Relaxed point defects in Gd3Si2O8Br (Pnma)

Each is one defect in a periodic cell, named by the atoms that it adds and removes. Nearby atoms may have rearranged, and its site needn't be the most stable one. Unless it was free, the lattice is the bulk crystal's, which may come from another functional.

One Si vacancy (Br8Gd24O64Si15, net moment 2 μB), relaxed in r2SCAN:
111
Lattice="-6.9727 0 6.2702 -6.9727 0 -6.2702 0 -18.1311 0" pbc="T T T"
Si -6.824 -10.84 -5.543
Br -7.437 -4.544 -4.759
O -6.648 -17.537 -4.689
O -6.762 -12.192 -4.6
O -6.879 -9.62 -4.467
O -6.883 -14.812 -4.036
Gd -7.076 -7.474 -3.955
Gd -5.049 -13.578 -3.902
Gd -7.059 -1.78 -3.882
O -4.851 -7.371 -3.458
O -4.836 -1.683 -3.452
O -9.298 -6.949 -3.313
O -9.305 -2.117 -3.309
O -4.681 -16.096 -2.951
O -4.648 -11.155 -2.967
O -9.102 -16.594 -2.874
O -9.083 -10.742 -2.842
Si -10.62 -7.271 -2.391
Si -3.644 -7.274 -2.387
Si -10.621 -1.808 -2.375
Si -3.618 -1.787 -2.389
Gd -6.89 -16.307 -2.312
Gd -6.865 -10.673 -2.336
Gd -9.024 -4.559 -2.32
Br -2.759 -13.587 -1.855
O -7.03 -0.524 -1.919
Br -9.673 -13.638 -1.784
O -7.06 -8.477 -1.826
O -7.181 -3.111 -1.76
O -7.206 -5.874 -1.718
O -10.715 -5.897 -1.445
O -3.728 -5.898 -1.444
O -10.688 -3.161 -1.404
O -3.698 -3.159 -1.447
O -10.541 -8.494 -1.339
O -3.563 -8.503 -1.341
O -10.556 -0.573 -1.33
O -3.519 -0.579 -1.327
Br -6.176 -13.534 -1.188
Gd -10.233 -16.52 -0.856
Gd -3.404 -16.505 -0.84
Gd -10.36 -10.693 -0.827
Gd -3.359 -10.729 -0.826
Si -7.133 -7.251 -0.777
Gd -12.506 -4.529 -0.818
Gd -5.51 -4.532 -0.826
Si -7.101 -1.72 -0.816
O -1.28 -15.855 -0.414
O -5.633 -16.417 -0.274
O -1.127 -11 -0.282
O -12.568 -10.724 -0.331
O -5.611 -10.683 -0.287
O -8.128 -16.001 -0.168
O -8.125 -11.159 -0.169
O -5.802 -2.032 0.139
O -12.795 -6.937 0.162
O -5.818 -6.948 0.161
O -12.779 -2.095 0.197
O -1.367 -7.356 0.288
O -8.344 -7.342 0.289
O -8.312 -1.603 0.252
O -1.313 -1.61 0.374
O -13.32 -17.069 0.49
Si -6.82 -16.299 0.805
Si -6.818 -10.831 0.774
Gd -10.569 -7.465 0.785
Gd -3.594 -7.5 0.779
Gd -10.537 -1.638 0.777
Gd -3.579 -1.62 0.789
Gd -1.351 -13.964 0.9
Gd -8.467 -13.543 0.86
O -10.569 -17.548 1.203
O -3.49 -17.605 1.313
O -10.348 -14.992 1.328
O -3.391 -9.66 1.308
O -10.402 -9.62 1.293
O -3.219 -12.26 1.372
O -10.259 -12.199 1.358
O -3.365 -15.044 1.488
Br -7.416 -4.481 1.496
Br -10.915 -4.531 1.606
Br -3.924 -4.541 1.591
O -6.931 -17.534 1.835
O -6.778 -14.959 1.799
O -6.762 -12.184 1.765
O -6.904 -9.599 1.816
Si -10.412 -16.347 2.289
Gd -4.925 -13.526 2.324
Si -10.322 -10.853 2.34
Si -3.292 -10.906 2.337
Gd -7.075 -7.438 2.313
Gd -7.06 -1.558 2.32
Si -3.416 -16.423 2.409
O -4.845 -7.378 2.802
O -4.854 -1.726 2.825
O -9.303 -6.953 2.946
O -9.291 -2.062 2.914
O -9.167 -16.542 3.289
O -4.612 -11.228 3.287
O -9.103 -10.719 3.389
O -4.654 -16.185 3.481
Gd -6.884 -10.655 3.946
Gd -9.009 -4.545 3.923
Gd -7.077 -16.436 3.979
O -7.037 -8.461 4.429
O -7.211 -5.877 4.544
O -7.013 -0.524 4.492
O -7.243 -3.13 4.589
Br -6.103 -13.741 5.04
Si -7.133 -7.251 5.491
Si -7.119 -1.765 5.529
